Relaxed structures from a DFT study of a stack of pseudomorphic Al0.25Ga0.75As on GaAs(001)

They can include metastable forms and reference structures, such as a clean host or a free molecule. Learned potentials proposed many of the starting structures, and made any amorphous part.

A periodic cell (Al12As96Ga84), relaxed in r2SCAN:
192
Lattice="11.3359 0 0 0 11.3359 0 0 0 34.0223" pbc="T T T"
As 1.414 1.415 0.698
As 7.082 1.415 0.698
As 4.253 4.254 0.698
As 9.921 4.254 0.698
As 1.414 7.083 0.698
As 7.082 7.083 0.698
As 4.253 9.922 0.698
As 9.921 9.922 0.698
Ga 2.833 0.001 2.118
Ga 8.501 0.001 2.118
Ga -0.001 2.835 2.118
Ga 5.667 2.835 2.118
Ga 2.833 5.669 2.118
Ga 8.501 5.669 2.118
Ga -0.001 8.502 2.118
Ga 5.668 8.503 2.118
As 4.251 1.417 3.535
As 9.919 1.417 3.535
As 1.416 4.252 3.535
As 7.084 4.252 3.535
As 4.251 7.085 3.535
As 9.919 7.085 3.535
As 1.416 9.92 3.534
As 7.084 9.92 3.535
Ga -0.001 0.001 4.952
Ga 5.668 0.001 4.952
Ga 2.833 2.835 4.951
Ga 8.501 2.835 4.951
Ga -0.001 5.669 4.952
Ga 5.667 5.669 4.952
Ga 2.833 8.502 4.951
Ga 8.501 8.502 4.951
As 1.417 1.417 6.368
As 7.085 1.418 6.368
As 4.25 4.252 6.368
As 9.918 4.251 6.368
As 1.417 7.085 6.368
As 7.085 7.085 6.368
As 4.25 9.919 6.368
As 9.918 9.919 6.368
Ga 2.833 0.001 7.785
Ga 8.501 0.001 7.785
Ga -0.001 2.835 7.785
Ga 5.667 2.835 7.785
Ga 2.833 5.669 7.785
Ga 8.502 5.669 7.785
Ga -0.001 8.502 7.785
Ga 5.667 8.502 7.785
As 4.25 1.417 9.201
As 9.918 1.417 9.201
As 1.417 4.251 9.201
As 7.085 4.251 9.201
As 4.25 7.085 9.201
As 9.918 7.085 9.201
As 1.417 9.919 9.201
As 7.085 9.919 9.201
Ga -0.001 0 10.618
Ga 5.668 0 10.618
Ga 2.834 2.834 10.618
Ga 8.501 2.834 10.618
Ga -0.001 5.668 10.618
Ga 5.668 5.668 10.618
Ga 2.833 8.502 10.618
Ga 8.502 8.502 10.618
As 1.416 1.417 12.035
As 7.084 1.417 12.035
As 4.251 4.252 12.035
As 9.918 4.251 12.035
As 1.417 7.085 12.035
As 7.084 7.085 12.035
As 4.251 9.919 12.035
As 9.919 9.919 12.035
Ga 2.833 0 13.452
Ga 8.502 0 13.452
Ga -0.001 2.834 13.452
Ga 5.668 2.834 13.452
Ga 2.834 5.668 13.452
Ga 8.502 5.668 13.452
Ga 0 8.502 13.452
Ga 5.668 8.502 13.452
As 4.25 1.418 14.868
As 9.918 1.418 14.868
As 1.417 4.251 14.868
As 7.085 4.251 14.868
As 4.25 7.086 14.868
As 9.918 7.086 14.868
As 1.417 9.919 14.868
As 7.085 9.919 14.868
Ga 0 0 16.283
Ga 5.668 0 16.284
Ga 2.834 2.834 16.287
Ga 8.502 2.834 16.287
Ga 0 5.668 16.283
Ga 5.668 5.668 16.284
Ga 2.834 8.502 16.287
Ga 8.502 8.502 16.287
As 1.415 1.416 17.701
As 7.083 1.416 17.701
As 4.252 4.253 17.701
As 9.92 4.253 17.701
As 1.415 7.083 17.701
As 7.083 7.083 17.701
As 4.252 9.921 17.701
As 9.92 9.921 17.701
Ga 2.834 0 19.119
Ga 8.502 0 19.119
Ga 0 2.834 19.119
Ga 5.668 2.834 19.119
Ga 2.834 5.668 19.119
Ga 8.502 5.668 19.119
Ga 0 8.502 19.119
Ga 5.668 8.502 19.119
As 4.249 1.419 20.538
As 9.917 1.419 20.538
As 1.419 4.249 20.538
As 7.087 4.249 20.538
As 4.249 7.087 20.538
As 9.917 7.087 20.538
As 1.419 9.917 20.538
As 7.087 9.917 20.538
Al 0 0 21.949
Al 5.668 0 21.949
Al 0 5.668 21.949
Al 5.668 5.668 21.949
Ga 2.834 2.834 21.962
Ga 8.502 2.834 21.962
Ga 2.834 8.502 21.962
Ga 8.502 8.502 21.962
As 1.412 1.413 23.373
As 7.08 1.413 23.373
As 4.255 4.256 23.373
As 9.923 4.256 23.373
As 1.412 7.081 23.373
As 7.08 7.081 23.373
As 4.255 9.924 23.373
As 9.923 9.924 23.373
Ga 2.834 0 24.793
Ga 8.502 0 24.793
Ga 0 2.834 24.793
Ga 5.668 2.834 24.793
Ga 2.834 5.668 24.793
Ga 8.502 5.668 24.793
Ga 0 8.502 24.793
Ga 5.668 8.502 24.793
As 4.249 1.419 26.212
As 9.917 1.419 26.212
As 1.418 4.25 26.212
As 7.086 4.25 26.212
As 4.249 7.087 26.212
As 9.917 7.087 26.212
As 1.418 9.918 26.212
As 7.086 9.918 26.212
Al 0 0.001 27.624
Al 5.668 0.001 27.624
Ga 2.834 2.834 27.635
Ga 8.502 2.835 27.635
Al 0 5.668 27.624
Al 5.668 5.668 27.624
Ga 2.834 8.502 27.635
Ga 8.502 8.502 27.635
As 1.413 1.413 29.047
As 7.08 1.413 29.047
As 4.255 4.256 29.047
As 9.923 4.256 29.047
As 1.412 7.081 29.047
As 7.08 7.081 29.047
As 4.255 9.924 29.047
As 9.923 9.924 29.047
Ga 2.834 0.001 30.466
Ga 8.502 0.001 30.466
Ga 0 2.835 30.466
Ga 5.668 2.835 30.466
Ga 2.833 5.669 30.466
Ga 8.502 5.669 30.466
Ga -0.001 8.502 30.466
Ga 5.668 8.502 30.466
As 4.25 1.418 31.886
As 9.918 1.418 31.886
As 1.417 4.251 31.886
As 7.085 4.251 31.886
As 4.25 7.086 31.886
As 9.918 7.086 31.886
As 1.417 9.919 31.886
As 7.085 9.919 31.886
Al 0 0.001 33.299
Al 5.668 0.001 33.299
Ga 2.833 2.835 33.307
Ga 8.502 2.835 33.307
Al 0 5.669 33.299
Al 5.668 5.669 33.299
Ga 2.834 8.503 33.307
Ga 8.502 8.502 33.307

A periodic cell (Al12As96Ga84), relaxed in HSE06:
192
Lattice="11.3359 0 0 0 11.3359 0 0 0 34.0223" pbc="T T T"
As 1.413 1.414 0.694
As 7.081 1.414 0.694
As 4.254 4.255 0.694
As 9.922 4.255 0.694
As 1.413 7.082 0.694
As 7.081 7.082 0.694
As 4.254 9.923 0.694
As 9.922 9.923 0.694
Ga 2.833 0.001 2.114
Ga 8.501 0.001 2.114
Ga -0.001 2.835 2.114
Ga 5.667 2.835 2.114
Ga 2.833 5.669 2.114
Ga 8.501 5.669 2.114
Ga -0.001 8.502 2.114
Ga 5.668 8.503 2.114
As 4.251 1.417 3.531
As 9.918 1.417 3.531
As 1.416 4.252 3.531
As 7.084 4.252 3.531
As 4.251 7.085 3.531
As 9.918 7.085 3.531
As 1.416 9.92 3.531
As 7.084 9.92 3.531
Ga -0.001 0.001 4.948
Ga 5.668 0.001 4.948
Ga 2.833 2.835 4.948
Ga 8.501 2.835 4.948
Ga -0.001 5.669 4.948
Ga 5.667 5.669 4.948
Ga 2.833 8.502 4.948
Ga 8.501 8.502 4.948
As 1.416 1.417 6.366
As 7.084 1.417 6.366
As 4.25 4.252 6.366
As 9.918 4.252 6.366
As 1.416 7.085 6.366
As 7.084 7.085 6.366
As 4.25 9.92 6.366
As 9.918 9.919 6.366
Ga 2.833 0.001 7.783
Ga 8.501 0.001 7.783
Ga -0.001 2.835 7.783
Ga 5.667 2.835 7.783
Ga 2.833 5.669 7.783
Ga 8.502 5.669 7.783
Ga -0.001 8.502 7.783
Ga 5.667 8.502 7.783
As 4.25 1.417 9.201
As 9.918 1.417 9.201
As 1.417 4.251 9.201
As 7.085 4.251 9.201
As 4.25 7.085 9.201
As 9.918 7.085 9.201
As 1.417 9.919 9.201
As 7.085 9.919 9.201
Ga -0.001 0 10.618
Ga 5.668 0 10.618
Ga 2.834 2.834 10.618
Ga 8.501 2.834 10.618
Ga -0.001 5.668 10.618
Ga 5.668 5.668 10.618
Ga 2.833 8.502 10.618
Ga 8.502 8.502 10.618
As 1.416 1.417 12.036
As 7.084 1.417 12.036
As 4.251 4.252 12.036
As 9.918 4.251 12.036
As 1.417 7.085 12.036
As 7.084 7.085 12.036
As 4.251 9.919 12.036
As 9.919 9.919 12.036
Ga 2.833 0 13.453
Ga 8.502 0 13.453
Ga -0.001 2.834 13.453
Ga 5.668 2.834 13.453
Ga 2.834 5.668 13.453
Ga 8.502 5.668 13.453
Ga 0 8.502 13.453
Ga 5.668 8.502 13.453
As 4.25 1.418 14.871
As 9.918 1.418 14.87
As 1.417 4.251 14.87
As 7.085 4.251 14.871
As 4.25 7.086 14.871
As 9.918 7.085 14.87
As 1.417 9.919 14.871
As 7.085 9.919 14.871
Ga 0 0 16.287
Ga 5.668 0 16.287
Ga 2.834 2.834 16.289
Ga 8.502 2.834 16.289
Ga 0 5.668 16.287
Ga 5.668 5.668 16.287
Ga 2.834 8.502 16.289
Ga 8.502 8.502 16.289
As 1.416 1.416 17.705
As 7.083 1.416 17.705
As 4.252 4.252 17.705
As 9.92 4.252 17.705
As 1.415 7.084 17.705
As 7.083 7.084 17.705
As 4.252 9.92 17.705
As 9.92 9.92 17.705
Ga 2.834 0 19.123
Ga 8.502 0 19.122
Ga 0 2.834 19.122
Ga 5.668 2.834 19.122
Ga 2.834 5.668 19.122
Ga 8.502 5.668 19.122
Ga 0 8.502 19.122
Ga 5.668 8.502 19.122
As 4.25 1.418 20.543
As 9.918 1.418 20.543
As 1.417 4.251 20.543
As 7.085 4.251 20.543
As 4.25 7.086 20.543
As 9.918 7.086 20.543
As 1.417 9.919 20.543
As 7.085 9.919 20.543
Al 0 0 21.953
Al 5.668 0 21.953
Ga 2.834 2.834 21.964
Ga 8.502 2.834 21.964
Al 0 5.668 21.953
Al 5.668 5.668 21.953
Ga 2.834 8.502 21.964
Ga 8.502 8.502 21.964
As 1.412 1.413 23.374
As 7.08 1.413 23.374
As 4.255 4.256 23.374
As 9.923 4.256 23.374
As 1.412 7.081 23.374
As 7.08 7.081 23.374
As 4.255 9.924 23.374
As 9.923 9.924 23.374
Ga 2.834 0 24.794
Ga 8.502 0 24.794
Ga 0 2.834 24.794
Ga 5.668 2.834 24.794
Ga 2.834 5.668 24.794
Ga 8.502 5.668 24.794
Ga 0 8.502 24.794
Ga 5.668 8.502 24.794
As 4.25 1.418 26.214
As 9.918 1.418 26.214
As 1.417 4.251 26.214
As 7.085 4.251 26.214
As 4.25 7.086 26.214
As 9.918 7.086 26.214
As 1.417 9.919 26.214
As 7.085 9.919 26.214
Al 0 0.001 27.624
Al 5.668 0.001 27.624
Ga 2.834 2.834 27.635
Ga 8.502 2.835 27.635
Al 0 5.668 27.624
Al 5.668 5.668 27.624
Ga 2.834 8.502 27.635
Ga 8.502 8.502 27.635
As 1.412 1.413 29.045
As 7.08 1.413 29.045
As 4.255 4.256 29.045
As 9.923 4.256 29.045
As 1.412 7.081 29.045
As 7.08 7.081 29.045
As 4.255 9.924 29.045
As 9.923 9.924 29.045
Ga 2.834 0.001 30.465
Ga 8.502 0.001 30.465
Ga 0 2.835 30.465
Ga 5.668 2.835 30.465
Ga 2.833 5.669 30.465
Ga 8.502 5.669 30.465
Ga -0.001 8.502 30.465
Ga 5.668 8.502 30.465
As 4.251 1.417 31.885
As 9.918 1.417 31.885
As 1.416 4.252 31.885
As 7.084 4.252 31.885
As 4.251 7.085 31.885
As 9.918 7.085 31.885
As 1.416 9.92 31.885
As 7.084 9.92 31.885
Al 0 0.001 33.297
Al 5.668 0.001 33.296
Ga 2.833 2.835 33.304
Ga 8.502 2.835 33.305
Al 0 5.669 33.296
Al 5.668 5.669 33.296
Ga 2.834 8.503 33.304
Ga 8.502 8.502 33.305
